Relaxed structures from a DFT study of these cases:
- interstitial O in HfSi2 (Cmcm)
- off-center O on Hf's site in HfSi2 (Cmcm)
- off-center O on Si's site in HfSi2 (Cmcm)

They can include metastable forms and reference structures, such as a clean host or a free molecule. Learned potentials proposed many of the starting structures, and made any amorphous part.

A periodic cell (Hf72OSi144), relaxed in r2SCAN:
217
Lattice="-10.9708 0 10.9216 -10.9708 0 -10.9216 0 -14.5954 10.9216" pbc="T T T"
Hf -10.969 -1.544 -8.19
Si -10.97 -3.649 -6.37
Si -12.799 -0.78 -6.371
Si -9.143 -0.778 -6.371
Si -10.971 -6.513 -4.553
Si -12.796 -3.636 -4.55
Si -9.144 -3.641 -4.552
Hf -14.628 -1.541 -4.554
Hf -10.971 -1.539 -4.553
Hf -7.318 -1.546 -4.552
Si -10.943 -8.057 -2.736
Hf -12.787 -5.724 -2.734
Hf -9.138 -5.744 -2.733
Si -14.629 -3.642 -2.734
Si -10.969 -3.644 -2.733
Si -7.313 -3.65 -2.728
Si -16.455 -0.776 -2.732
Si -12.801 -0.776 -2.732
Si -9.147 -0.779 -2.732
Si -5.492 -0.783 -2.732
Si -10.931 -10.967 -0.91
Hf -12.697 -8.843 -0.91
Hf -9.128 -8.849 -0.91
Si -14.631 -6.499 -0.91
Si -10.955 -6.522 -0.91
Si -7.312 -6.524 -0.91
Si -16.462 -3.631 -0.91
Si -12.797 -3.632 -0.91
Si -9.141 -3.641 -0.91
Si -5.488 -3.644 -0.91
Hf -18.283 -1.538 -0.91
Hf -14.628 -1.539 -0.91
Hf -10.974 -1.54 -0.91
Hf -7.317 -1.544 -0.91
Hf -3.658 -1.547 -0.91
Hf -10.947 -13.074 0.916
Si -12.732 -10.998 0.942
Si -9.121 -10.958 0.912
Si -10.943 -8.057 0.915
Si -7.307 -8.071 0.912
Si -14.631 -7.966 0.934
Hf -5.484 -5.752 0.912
Hf -16.473 -5.722 0.914
Hf -12.787 -5.724 0.914
Hf -9.138 -5.744 0.913
Si -3.658 -3.652 0.91
Si -18.288 -3.642 0.913
Si -14.629 -3.642 0.914
Si -10.969 -3.644 0.913
Si -7.313 -3.65 0.908
Si -20.108 -0.782 0.911
Si -16.455 -0.776 0.911
Si -12.801 -0.776 0.911
Si -9.147 -0.779 0.912
Si -5.492 -0.783 0.912
Si -1.826 -0.785 0.911
Si -12.79 -13.826 2.736
Si -9.135 -13.826 2.733
Si -10.952 -10.951 2.738
Si -14.624 -10.948 2.735
Si -7.307 -10.944 2.733
Hf -16.452 -8.842 2.71
Hf -12.806 -8.847 2.708
Hf -9.134 -8.843 2.734
Hf -5.482 -8.84 2.736
Si -18.289 -6.508 2.735
Si -14.629 -6.465 2.742
Si -10.971 -6.513 2.733
Si -7.316 -6.525 2.732
Si -3.657 -6.522 2.732
Si -20.114 -3.639 2.733
Si -16.462 -3.636 2.731
Si -12.796 -3.636 2.73
Si -9.144 -3.641 2.731
Si -5.486 -3.642 2.729
Si -1.829 -3.641 2.729
Hf -18.286 -1.538 2.733
Hf -14.628 -1.541 2.733
Hf -10.971 -1.539 2.733
Hf -7.318 -1.546 2.731
Hf -3.658 -1.541 2.729
Hf -7.316 -13.053 4.547
Si -16.453 -10.953 4.548
Si -12.803 -10.954 4.546
Si -18.281 -8.071 4.545
Si -14.628 -8.06 4.535
Si -10.975 -8.073 4.543
Hf -9.144 -5.754 4.55
Hf -5.49 -5.747 4.546
Hf -1.825 -5.747 4.546
Si -10.97 -3.649 4.55
Si -3.658 -3.647 4.548
Hf -14.628 -13.058 4.557
Hf -10.968 -13.054 4.551
Si -9.141 -10.953 4.551
Si -5.483 -10.953 4.554
Si -7.311 -8.071 4.557
Si -3.657 -8.06 4.566
Hf -20.115 -5.754 4.552
Hf -16.461 -5.747 4.555
Hf -12.796 -5.747 4.555
Si -18.287 -3.649 4.55
Si -14.629 -3.647 4.554
Si -7.316 -3.649 4.551
Si -16.458 -0.781 4.55
Si -12.799 -0.78 4.551
Si -9.143 -0.778 4.551
Si -5.487 -0.781 4.551
Si -16.455 -13.824 6.369
Si -12.8 -13.823 6.369
Si -9.148 -13.825 6.367
Si -5.5 -13.826 6.363
Si -7.316 -10.952 6.375
Si -18.278 -10.944 6.368
Si -14.627 -10.945 6.369
Si -10.972 -10.945 6.37
Si -3.654 -10.948 6.366
Hf -20.105 -8.843 6.367
Hf -16.453 -8.84 6.365
Hf -12.802 -8.841 6.364
Hf -9.152 -8.844 6.364
Hf -5.482 -8.842 6.392
Hf -1.835 -8.847 6.393
Si -18.286 -6.525 6.37
Si -14.628 -6.522 6.369
Si -10.971 -6.528 6.369
Si -7.319 -6.508 6.366
Si -3.658 -6.465 6.359
Si -16.457 -3.642 6.372
Si -12.8 -3.641 6.372
Si -9.144 -3.639 6.369
Si -5.491 -3.636 6.371
Hf -14.629 -1.541 6.372
Hf -10.969 -1.544 6.37
Hf -7.315 -1.538 6.369
Hf -18.274 -13.056 8.189
Hf -14.627 -13.053 8.191
Hf -10.979 -13.056 8.189
Hf -7.335 -13.075 8.186
Hf -3.663 -13.077 8.16
Si -20.092 -10.958 8.189
Si -16.45 -10.951 8.19
Si -12.804 -10.951 8.19
Si -9.158 -10.958 8.188
Si -5.545 -10.995 8.158
Si -1.761 -10.998 8.159
Si -18.278 -8.071 8.19
Si -14.627 -8.071 8.189
Si -10.975 -8.074 8.19
Si -7.351 -8.049 8.182
Si -3.66 -7.966 8.168
Hf -16.455 -5.752 8.189
Hf -12.801 -5.751 8.189
Hf -9.152 -5.739 8.188
Hf -5.502 -5.722 8.187
Si -14.628 -3.652 8.191
Si -10.974 -3.647 8.193
Si -7.318 -3.642 8.188
Si -12.797 -0.785 8.19
Si -9.138 -0.782 8.19
Si -20.098 -13.829 10.012
Si -16.452 -13.825 10.012
Si -12.802 -13.824 10.012
Si -9.156 -13.827 10.012
Si -5.495 -13.827 10.012
Si -1.824 -13.83 10.012
Si -3.484 -11.27 10.012
Si -7.306 -10.961 10.012
Si -18.268 -10.949 10.012
Si -14.627 -10.944 10.012
Si -10.98 -10.949 10.012
O -3.69 -9.646 10.012
Hf -9.148 -8.852 10.012
Hf -16.453 -8.841 10.012
Hf -12.8 -8.842 10.012
Hf -5.61 -8.809 10.012
Si -14.627 -6.522 10.012
Si -10.973 -6.527 10.012
Si -7.34 -6.508 10.012
Si -12.799 -3.643 10.012
Si -9.148 -3.638 10.012
Hf -10.969 -1.541 10.012
Hf -18.274 -13.056 11.834
Hf -14.627 -13.053 11.832
Hf -10.979 -13.056 11.834
Hf -7.335 -13.075 11.837
Si -16.45 -10.951 11.833
Si -12.804 -10.951 11.833
Si -9.158 -10.958 11.835
Si -14.627 -8.071 11.834
Si -10.975 -8.074 11.833
Si -7.351 -8.049 11.841
Hf -12.801 -5.751 11.834
Hf -9.152 -5.739 11.835
Si -10.974 -3.647 11.83
Hf -3.663 -13.077 11.863
Si -5.545 -10.995 11.865
Si -7.316 -10.952 13.648
Si -16.455 -13.824 13.654
Si -12.8 -13.823 13.654
Si -9.148 -13.825 13.656
Si -5.5 -13.826 13.66
Si -14.627 -10.945 13.654
Si -10.972 -10.945 13.653
Hf -12.802 -8.841 13.659
Hf -9.152 -8.844 13.659
Si -10.971 -6.528 13.654
Hf -14.628 -13.058 15.466
Hf -10.968 -13.054 15.472
Hf -7.316 -13.053 15.476
Si -12.803 -10.954 15.477
Si -9.141 -10.953 15.472
Si -10.975 -8.073 15.48
Si -12.79 -13.826 17.287
Si -9.135 -13.826 17.29
Si -10.952 -10.951 17.285
Hf -10.947 -13.074 19.107

A periodic cell (Hf72OSi144), relaxed in r2SCAN:
217
Lattice="-10.9708 0 10.9216 -10.9708 0 -10.9216 0 -14.5954 10.9216" pbc="T T T"
Hf -10.965 -1.557 -8.181
Si -10.969 -3.657 -6.369
Si -12.792 -0.789 -6.359
Si -9.143 -0.763 -6.373
Si -10.967 -6.517 -4.555
Si -9.146 -3.651 -4.553
Hf -7.323 -1.56 -4.564
Si -12.797 -3.646 -4.55
Hf -14.628 -1.545 -4.549
Hf -10.968 -1.545 -4.548
Si -5.501 -0.836 -2.76
Si -10.96 -8.069 -2.741
Hf -12.798 -5.752 -2.734
Hf -9.142 -5.757 -2.732
Si -14.628 -3.652 -2.73
Si -10.971 -3.655 -2.731
Si -7.318 -3.663 -2.737
Si -16.458 -0.778 -2.728
Si -12.798 -0.778 -2.728
Si -9.139 -0.77 -2.732
Si -10.958 -10.939 -0.908
Hf -12.776 -8.825 -0.915
Hf -9.134 -8.838 -0.91
Si -14.628 -6.506 -0.915
Si -10.967 -6.519 -0.911
Si -7.313 -6.522 -0.91
Si -9.149 -3.654 -0.911
Si -5.486 -3.654 -0.911
Si -16.457 -3.645 -0.911
Si -12.799 -3.645 -0.911
Hf -7.327 -1.569 -0.911
Hf -3.657 -1.551 -0.912
Hf -18.287 -1.545 -0.911
Hf -14.628 -1.544 -0.91
Hf -10.968 -1.545 -0.911
Hf -10.989 -13.046 0.901
Si -9.143 -10.947 0.909
Si -14.628 -8.055 0.912
Si -10.963 -8.068 0.917
Si -7.313 -8.071 0.909
Hf -16.456 -5.753 0.909
Hf -12.799 -5.753 0.909
Hf -9.142 -5.757 0.911
Hf -5.485 -5.756 0.91
Si -18.285 -3.656 0.909
Si -14.628 -3.653 0.909
Si -10.971 -3.656 0.909
Si -7.318 -3.663 0.915
Si -3.657 -3.657 0.911
Si -20.117 -0.77 0.91
Si -16.458 -0.776 0.908
Si -12.797 -0.776 0.908
Si -9.138 -0.77 0.91
Si -5.499 -0.831 0.932
Si -1.815 -0.831 0.932
Si -12.762 -10.911 0.978
Si -12.788 -13.844 2.744
Si -9.151 -13.813 2.725
Si -10.962 -10.934 2.748
Si -7.311 -10.939 2.729
Hf -9.141 -8.838 2.732
Hf -5.487 -8.837 2.724
Si -18.286 -6.517 2.732
Si -14.628 -6.512 2.737
Si -10.97 -6.517 2.732
Si -7.314 -6.521 2.729
Si -3.657 -6.519 2.728
Si -20.111 -3.65 2.73
Si -9.144 -3.65 2.73
Si -5.488 -3.652 2.733
Si -1.826 -3.652 2.733
Si -16.458 -3.647 2.728
Si -12.797 -3.647 2.728
Hf -7.319 -1.557 2.741
Hf -3.657 -1.552 2.741
Hf -18.289 -1.546 2.725
Hf -14.628 -1.546 2.728
Hf -10.967 -1.546 2.725
Si -14.628 -10.928 2.756
Hf -16.462 -8.824 2.753
Hf -12.794 -8.824 2.753
Hf -7.319 -13.049 4.54
Si -5.487 -10.946 4.54
Si -7.317 -8.068 4.547
Si -3.657 -8.068 4.544
Hf -20.113 -5.757 4.549
Hf -9.142 -5.757 4.549
Hf -5.487 -5.754 4.55
Hf -1.827 -5.754 4.55
Si -18.287 -3.658 4.546
Si -14.628 -3.656 4.547
Si -10.969 -3.658 4.546
Si -16.465 -0.793 4.535
Si -12.791 -0.793 4.535
Si -9.142 -0.763 4.549
Hf -10.969 -13.051 4.557
Hf -14.628 -13.049 4.559
Si -16.457 -10.946 4.568
Si -12.798 -10.946 4.568
Si -9.142 -10.949 4.552
Si -18.287 -8.068 4.555
Si -14.628 -8.067 4.559
Si -10.968 -8.068 4.555
Hf -16.458 -5.755 4.551
Hf -12.798 -5.755 4.551
Si -7.316 -3.657 4.553
Si -3.657 -3.655 4.553
Si -5.493 -0.789 4.563
Si -5.506 -13.848 6.348
Si -16.459 -13.821 6.376
Si -12.796 -13.821 6.376
Si -9.136 -13.815 6.374
Si -18.285 -10.94 6.375
Si -14.628 -10.938 6.382
Si -10.971 -10.94 6.375
Si -7.309 -10.933 6.37
Si -3.657 -10.935 6.396
Hf -20.109 -8.839 6.369
Hf -16.457 -8.837 6.379
Hf -12.798 -8.837 6.379
Hf -9.146 -8.839 6.369
Hf -5.492 -8.823 6.352
Hf -1.822 -8.823 6.352
Si -18.285 -6.521 6.372
Si -14.628 -6.517 6.374
Si -10.971 -6.521 6.372
Si -7.317 -6.517 6.367
Si -3.657 -6.515 6.365
Si -16.46 -3.654 6.365
Si -12.795 -3.654 6.365
Si -9.139 -3.651 6.369
Si -5.487 -3.646 6.372
Hf -14.628 -1.56 6.355
Hf -10.961 -1.56 6.358
Hf -7.317 -1.545 6.374
Hf -3.657 -13.136 8.084
Si -5.527 -10.913 8.134
Si -1.787 -10.913 8.134
Hf -18.288 -13.053 8.193
Hf -14.628 -13.053 8.193
Hf -10.968 -13.053 8.193
Hf -7.299 -13.049 8.196
Si -16.456 -10.951 8.196
Si -12.799 -10.951 8.196
Si -20.111 -10.948 8.193
Si -9.144 -10.948 8.193
Si -18.284 -8.071 8.193
Si -14.628 -8.07 8.194
Si -10.971 -8.071 8.193
Si -7.325 -8.069 8.181
Si -3.657 -8.066 8.184
Hf -16.457 -5.756 8.191
Hf -12.799 -5.756 8.191
Hf -9.143 -5.757 8.19
Hf -5.487 -5.752 8.188
Si -14.628 -3.659 8.188
Si -10.967 -3.663 8.184
Si -7.314 -3.655 8.191
Si -12.784 -0.836 8.162
Si -9.145 -0.77 8.189
Si -5.534 -13.972 10.006
Si -1.779 -13.972 10.006
Si -20.121 -13.818 10.011
Si -16.458 -13.821 10.012
Si -12.797 -13.821 10.012
Si -9.135 -13.818 10.011
O -3.657 -12.237 9.969
Si -18.282 -10.941 10.011
Si -14.628 -10.942 10.013
Si -10.974 -10.941 10.011
Si -7.327 -10.939 10.014
Hf -16.455 -8.84 10.012
Hf -12.8 -8.84 10.012
Hf -9.15 -8.838 10.012
Hf -5.508 -8.825 10.007
Si -14.628 -6.522 10.012
Si -10.971 -6.522 10.012
Si -7.317 -6.519 10.011
Si -12.798 -3.654 10.01
Si -9.136 -3.654 10.011
Hf -10.957 -1.569 10.011
Si -3.657 -10.627 10.203
Hf -18.289 -13.052 11.83
Hf -14.628 -13.052 11.833
Hf -10.967 -13.052 11.83
Hf -7.296 -13.046 11.823
Si -16.456 -10.951 11.83
Si -12.799 -10.951 11.83
Si -9.141 -10.947 11.83
Si -14.628 -8.071 11.83
Si -10.971 -8.071 11.831
Si -7.322 -8.068 11.839
Hf -12.799 -5.756 11.832
Hf -9.143 -5.757 11.833
Si -10.967 -3.663 11.836
Hf -3.657 -13.102 11.908
Si -5.523 -10.911 11.9
Si -16.459 -13.821 13.648
Si -12.796 -13.821 13.648
Si -9.134 -13.813 13.647
Si -14.628 -10.938 13.65
Hf -12.798 -8.837 13.646
Si -5.497 -13.844 13.665
Si -10.973 -10.939 13.651
Si -7.323 -10.934 13.669
Hf -9.143 -8.838 13.654
Si -10.971 -6.521 13.651
Hf -7.315 -13.051 15.479
Hf -14.628 -13.048 15.471
Hf -10.966 -13.049 15.462
Si -12.797 -10.946 15.462
Si -9.142 -10.949 15.474
Si -10.967 -8.068 15.469
Si -12.779 -13.848 17.27
Si -9.149 -13.815 17.295
Si -10.976 -10.933 17.292
Hf -10.986 -13.049 19.118

A periodic cell (Hf71OSi144), relaxed in r2SCAN:
216
Lattice="-10.9708 0 10.9216 -10.9708 0 -10.9216 0 -14.5954 10.9216" pbc="T T T"
Hf -10.977 -1.544 -8.192
Si -10.969 -3.655 -6.371
Si -12.798 -0.79 -6.364
Si -9.14 -0.777 -6.372
Si -10.977 -6.537 -4.551
Si -12.798 -3.652 -4.55
Si -9.135 -3.64 -4.551
Hf -14.625 -1.552 -4.547
Hf -10.97 -1.549 -4.547
Hf -7.316 -1.535 -4.53
Si -10.98 -8.095 -2.736
Hf -12.805 -5.765 -2.733
Hf -9.145 -5.759 -2.731
Si -14.628 -3.662 -2.728
Si -10.971 -3.66 -2.73
Si -7.312 -3.652 -2.728
Si -16.45 -0.776 -2.728
Si -12.8 -0.775 -2.727
Si -9.15 -0.78 -2.73
Si -5.451 -0.646 -2.71
Si -10.974 -10.958 -0.938
Hf -12.805 -8.861 -0.914
Hf -9.146 -8.844 -0.914
Si -14.631 -6.553 -0.915
Si -10.977 -6.537 -0.915
Si -7.315 -6.515 -0.913
Si -16.454 -3.652 -0.909
Si -12.801 -3.652 -0.91
Si -9.138 -3.642 -0.911
Si -5.481 -3.627 -0.915
Hf -18.274 -1.551 -0.905
Hf -10.976 -1.551 -0.911
Hf -14.626 -1.55 -0.906
Hf -7.324 -1.541 -0.924
Hf -3.651 -1.51 -0.902
Si -1.805 -0.677 0.848
Hf -11.007 -13.057 0.87
Si -12.83 -10.96 0.911
Si -9.154 -10.961 0.903
Si -14.636 -8.093 0.911
Si -10.982 -8.082 0.904
Si -7.321 -8.068 0.903
Hf -16.454 -5.757 0.911
Hf -12.802 -5.758 0.908
Hf -9.15 -5.755 0.905
Hf -5.485 -5.748 0.907
Si -18.283 -3.654 0.917
Si -14.626 -3.652 0.922
Si -10.975 -3.656 0.913
Si -7.313 -3.648 0.902
Si -3.653 -3.635 0.892
Si -20.108 -0.787 0.923
Si -16.451 -0.776 0.917
Si -12.802 -0.779 0.913
Si -9.148 -0.786 0.911
Si -5.503 -0.701 0.869
Si -12.781 -13.848 2.741
Si -9.149 -13.81 2.726
Si -10.978 -10.953 2.719
Si -7.324 -10.942 2.725
Hf -16.465 -8.833 2.744
Hf -12.801 -8.841 2.731
Hf -9.151 -8.842 2.72
Hf -5.493 -8.834 2.716
Si -18.282 -6.521 2.728
Si -14.627 -6.526 2.729
Si -10.975 -6.524 2.726
Si -7.319 -6.519 2.724
Si -3.657 -6.521 2.73
Si -20.11 -3.644 2.732
Si -16.451 -3.638 2.74
Si -12.805 -3.639 2.736
Si -9.145 -3.646 2.727
Si -5.48 -3.64 2.722
Si -1.829 -3.64 2.726
Hf -18.274 -1.54 2.741
Hf -10.976 -1.545 2.734
Hf -7.313 -1.549 2.724
Hf -3.647 -1.533 2.71
Si -14.634 -10.933 2.753
Hf -14.627 -1.529 2.755
Si -9.145 -10.949 4.544
Si -5.484 -10.935 4.536
Si -10.975 -8.067 4.548
Si -7.322 -8.071 4.542
Si -3.659 -8.092 4.541
Hf -9.146 -5.752 4.548
Hf -5.487 -5.754 4.546
Hf -1.828 -5.756 4.549
Si -7.314 -3.657 4.545
Si -3.656 -3.65 4.541
Si -9.137 -0.799 4.542
Hf -14.628 -13.056 4.556
Hf -10.968 -13.053 4.553
Hf -7.309 -13.051 4.558
Si -12.799 -10.95 4.556
Si -16.459 -10.947 4.562
Si -18.285 -8.063 4.553
Si -14.627 -8.064 4.555
Hf -20.111 -5.752 4.553
Hf -16.454 -5.747 4.554
Hf -12.8 -5.747 4.552
Si -18.28 -3.645 4.56
Si -14.625 -3.633 4.576
Si -10.974 -3.643 4.559
Si -5.48 -0.798 4.555
Si -16.464 -0.701 4.6
Si -12.782 -0.709 4.588
Si -3.716 -10.976 6.347
Si -16.451 -13.83 6.37
Si -12.798 -13.827 6.371
Si -9.132 -13.829 6.372
Si -5.357 -13.682 6.446
Si -18.278 -10.94 6.371
Si -14.626 -10.94 6.374
Si -10.972 -10.94 6.369
Si -7.325 -10.932 6.375
Hf -1.853 -8.892 6.369
Hf -20.105 -8.836 6.362
Hf -16.456 -8.837 6.374
Hf -12.8 -8.838 6.372
Hf -9.152 -8.835 6.367
Hf -5.503 -8.83 6.353
Si -18.283 -6.514 6.372
Si -14.627 -6.511 6.373
Si -10.973 -6.516 6.37
Si -7.319 -6.527 6.366
Si -3.659 -6.54 6.363
Si -5.482 -3.654 6.371
Si -16.451 -3.625 6.383
Si -12.798 -3.626 6.383
Si -9.147 -3.641 6.369
Hf -7.305 -1.555 6.369
Hf -14.612 -1.508 6.379
Hf -10.963 -1.531 6.395
Si -5.504 -10.986 8.141
Si -1.705 -10.993 8.138
Hf -18.278 -13.058 8.191
Hf -14.626 -13.053 8.192
Hf -10.968 -13.052 8.189
Hf -7.314 -13.05 8.195
Si -20.103 -10.954 8.183
Si -16.454 -10.95 8.192
Si -12.799 -10.949 8.19
Si -9.143 -10.949 8.188
Si -18.286 -8.065 8.191
Si -14.628 -8.063 8.191
Si -10.973 -8.063 8.191
Si -7.319 -8.083 8.19
Si -3.667 -8.098 8.179
Hf -9.142 -5.754 8.191
Hf -5.485 -5.763 8.188
Hf -16.452 -5.747 8.192
Hf -12.8 -5.749 8.192
Si -10.971 -3.651 8.195
Si -7.311 -3.658 8.194
Si -14.621 -3.629 8.197
Si -9.115 -0.801 8.193
Si -12.814 -0.613 8.244
O -2.851 -12.059 8.958
Si -2.1 -13.495 9.847
Si -20.112 -13.847 10.019
Si -16.452 -13.826 10.016
Si -12.8 -13.824 10.014
Si -9.137 -13.833 10.012
Si -5.344 -13.657 9.968
Si -18.285 -10.943 10.009
Si -14.628 -10.94 10.011
Si -10.974 -10.94 10.01
Si -7.336 -10.949 10.011
Hf -5.481 -8.897 9.993
Hf -16.458 -8.839 10.008
Hf -12.8 -8.838 10.009
Hf -9.15 -8.837 10.013
Si -14.627 -6.512 10.011
Si -10.971 -6.514 10.011
Si -7.311 -6.535 10.013
Si -12.796 -3.634 10.008
Si -9.147 -3.642 10.018
Hf -10.946 -1.554 10.006
Si -3.725 -11.037 10.114
Hf -18.29 -13.056 11.829
Hf -10.968 -13.053 11.826
Hf -7.319 -13.068 11.835
Hf -14.627 -13.05 11.835
Si -9.138 -10.951 11.826
Si -16.461 -10.949 11.826
Si -12.798 -10.948 11.824
Si -14.63 -8.065 11.827
Si -10.971 -8.065 11.829
Si -7.308 -8.083 11.828
Hf -12.799 -5.751 11.832
Hf -9.14 -5.755 11.833
Si -10.973 -3.648 11.832
Si -5.525 -10.964 11.876
Hf -3.697 -13.074 11.961
Si -12.791 -13.826 13.647
Si -14.629 -10.932 13.643
Hf -12.798 -8.836 13.64
Hf -9.143 -8.838 13.649
Si -16.461 -13.824 13.655
Si -9.141 -13.825 13.65
Si -5.514 -13.85 13.68
Si -10.974 -10.941 13.653
Si -7.323 -10.939 13.658
Si -10.971 -6.521 13.654
Si -12.793 -10.958 15.447
Hf -10.957 -13.067 15.467
Hf -7.316 -13.053 15.478
Hf -14.62 -13.043 15.452
Si -9.137 -10.944 15.464
Si -10.979 -8.083 15.472
Si -9.117 -13.858 17.281
Si -10.931 -10.966 17.253
Si -12.877 -13.697 17.357
Hf -10.873 -13.083 19.076

A periodic cell (Hf72OSi143), relaxed in r2SCAN:
216
Lattice="-10.9708 0 10.9216 -10.9708 0 -10.9216 0 -14.5954 10.9216" pbc="T T T"
Hf -10.974 -1.54 -8.194
Si -10.976 -3.658 -6.366
Si -12.8 -0.78 -6.369
Si -9.145 -0.781 -6.369
Si -10.996 -6.608 -4.523
Si -12.799 -3.653 -4.546
Si -9.147 -3.651 -4.546
Hf -14.626 -1.548 -4.549
Hf -10.973 -1.548 -4.548
Hf -7.31 -1.543 -4.546
Si -11.013 -8.21 -2.711
Hf -12.802 -5.762 -2.727
Hf -9.143 -5.757 -2.731
Si -14.63 -3.661 -2.73
Si -10.973 -3.661 -2.731
Si -7.316 -3.657 -2.731
Si -16.455 -0.774 -2.73
Si -12.801 -0.781 -2.729
Si -9.143 -0.781 -2.73
Si -5.479 -0.749 -2.735
Si -10.999 -10.943 -0.947
Hf -9.124 -8.834 -0.906
Si -10.976 -6.574 -0.932
Si -14.63 -6.544 -0.912
Si -7.309 -6.517 -0.909
Si -16.457 -3.653 -0.912
Si -12.801 -3.654 -0.912
Si -9.142 -3.65 -0.915
Si -5.481 -3.638 -0.913
Hf -14.629 -1.55 -0.91
Hf -18.286 -1.546 -0.912
Hf -10.971 -1.549 -0.912
Hf -7.309 -1.542 -0.916
Hf -3.647 -1.518 -0.918
Hf -12.813 -8.816 -0.836
Hf -10.962 -13.056 0.928
Si -12.797 -10.951 0.893
Si -9.181 -10.948 0.87
Si -14.646 -8.07 0.929
Si -10.966 -8.079 0.919
Si -7.311 -8.066 0.911
Hf -16.461 -5.752 0.913
Hf -12.797 -5.759 0.91
Hf -9.145 -5.759 0.904
Hf -5.478 -5.752 0.91
Si -18.289 -3.654 0.913
Si -14.629 -3.658 0.911
Si -10.97 -3.658 0.907
Si -7.311 -3.654 0.907
Si -3.653 -3.645 0.905
Si -20.109 -0.774 0.912
Si -16.459 -0.783 0.907
Si -12.801 -0.784 0.906
Si -9.138 -0.784 0.904
Si -5.481 -0.76 0.899
Si -1.828 -0.735 0.896
Si -12.798 -13.818 2.738
Si -9.142 -13.825 2.734
Si -14.629 -10.939 2.745
Si -10.97 -10.943 2.737
Si -7.327 -10.942 2.717
Hf -16.465 -8.835 2.744
Hf -12.8 -8.842 2.735
Hf -9.141 -8.84 2.733
Hf -5.488 -8.834 2.728
Si -18.293 -6.515 2.739
Si -14.629 -6.512 2.736
Si -10.97 -6.522 2.731
Si -7.313 -6.514 2.731
Si -3.649 -6.535 2.74
Si -20.118 -3.648 2.736
Si -16.458 -3.645 2.732
Si -12.799 -3.648 2.727
Si -9.14 -3.646 2.725
Si -5.48 -3.646 2.731
Si -1.828 -3.645 2.738
Hf -18.286 -1.549 2.734
Hf -14.631 -1.544 2.731
Hf -10.967 -1.545 2.726
Hf -7.306 -1.547 2.724
Hf -3.653 -1.539 2.725
Si -9.151 -10.953 4.546
Si -5.537 -10.953 4.503
Si -7.32 -8.066 4.547
Hf -9.145 -5.75 4.549
Si -7.31 -3.656 4.549
Si -12.799 -0.767 4.548
Si -9.13 -0.783 4.543
Si -5.481 -0.778 4.549
Hf -14.627 -13.053 4.557
Hf -10.969 -13.055 4.557
Hf -7.319 -13.059 4.551
Si -12.802 -10.952 4.557
Si -16.455 -10.95 4.553
Si -18.288 -8.07 4.555
Si -14.627 -8.068 4.553
Si -10.972 -8.072 4.551
Si -3.639 -8.103 4.565
Hf -20.125 -5.761 4.564
Hf -5.477 -5.761 4.555
Hf -1.829 -5.753 4.553
Hf -16.456 -5.75 4.554
Hf -12.799 -5.749 4.553
Si -18.289 -3.655 4.554
Si -3.654 -3.655 4.55
Si -14.627 -3.647 4.556
Si -10.971 -3.647 4.551
Si -16.456 -0.763 4.557
Si -3.728 -10.951 6.285
Si -16.453 -13.825 6.371
Si -12.799 -13.827 6.373
Si -9.144 -13.828 6.373
Si -5.464 -13.792 6.381
Si -18.268 -10.944 6.368
Si -14.623 -10.941 6.375
Si -10.973 -10.943 6.374
Si -7.324 -10.943 6.374
Hf -1.854 -8.971 6.404
Hf -20.096 -8.847 6.374
Hf -16.45 -8.836 6.372
Hf -12.798 -8.838 6.373
Hf -9.147 -8.839 6.368
Hf -5.504 -8.845 6.363
Si -3.647 -6.562 6.381
Si -18.284 -6.524 6.372
Si -14.626 -6.518 6.373
Si -10.972 -6.52 6.371
Si -7.319 -6.518 6.369
Si -5.482 -3.651 6.373
Si -16.456 -3.64 6.373
Si -12.798 -3.633 6.37
Si -9.141 -3.641 6.369
Hf -14.624 -1.531 6.374
Hf -10.967 -1.535 6.367
Hf -7.309 -1.547 6.37
O -2.548 -10.99 7.486
Hf -14.626 -13.053 8.193
Hf -10.971 -13.055 8.193
Hf -7.322 -13.05 8.194
Hf -18.278 -13.048 8.19
Hf -3.625 -12.934 8.175
Si -20.129 -10.955 8.192
Si -12.798 -10.951 8.192
Si -16.449 -10.949 8.192
Si -9.15 -10.95 8.194
Si -5.52 -10.931 8.19
Si -18.279 -8.068 8.193
Si -14.624 -8.065 8.192
Si -10.973 -8.066 8.192
Si -7.325 -8.062 8.19
Si -3.651 -8.124 8.209
Hf -5.489 -5.758 8.188
Hf -16.45 -5.748 8.191
Hf -12.798 -5.744 8.191
Hf -9.149 -5.748 8.19
Si -7.314 -3.655 8.19
Si -14.624 -3.64 8.192
Si -10.97 -3.642 8.19
Si -9.139 -0.755 8.189
Si -12.794 -0.727 8.19
Si -20.105 -13.817 10.015
Si -16.457 -13.824 10.011
Si -12.8 -13.826 10.011
Si -9.14 -13.826 10.009
Si -5.462 -13.789 10
Si -1.811 -13.723 9.991
Si -18.277 -10.939 10.013
Si -14.625 -10.941 10.008
Si -10.971 -10.943 10.011
Si -7.321 -10.936 10.014
Hf -16.45 -8.836 10.013
Hf -12.797 -8.839 10.012
Hf -9.149 -8.835 10.015
Hf -5.518 -8.815 10.028
Si -14.623 -6.516 10.011
Si -10.974 -6.519 10.013
Si -7.324 -6.516 10.017
Si -12.797 -3.633 10.011
Si -9.146 -3.642 10.013
Hf -10.974 -1.53 10.011
Si -3.702 -10.903 10.069
Hf -18.285 -13.052 11.831
Hf -14.631 -13.054 11.825
Hf -10.967 -13.057 11.826
Hf -7.31 -13.051 11.825
Hf -3.653 -13.046 11.848
Si -12.798 -10.955 11.825
Si -16.463 -10.948 11.824
Si -9.14 -10.95 11.835
Si -5.473 -10.938 11.82
Si -14.623 -8.068 11.832
Si -10.974 -8.07 11.835
Si -7.326 -8.065 11.84
Hf -12.799 -5.75 11.833
Hf -9.15 -5.751 11.836
Si -10.974 -3.644 11.832
Si -16.465 -13.828 13.643
Si -12.8 -13.826 13.64
Si -9.132 -13.827 13.642
Si -10.967 -10.951 13.646
Si -14.626 -10.944 13.641
Si -7.315 -10.943 13.65
Hf -12.798 -8.846 13.647
Si -5.481 -13.82 13.65
Hf -9.148 -8.843 13.659
Si -10.977 -6.537 13.665
Hf -14.64 -13.059 15.444
Hf -10.952 -13.079 15.442
Si -12.804 -10.98 15.444
Hf -7.302 -13.057 15.464
Si -9.154 -10.96 15.489
Si -10.991 -8.112 15.488
Si -12.785 -13.783 17.279
Si -9.122 -13.824 17.276
Si -10.906 -10.982 17.262
Hf -10.896 -13.077 19.1
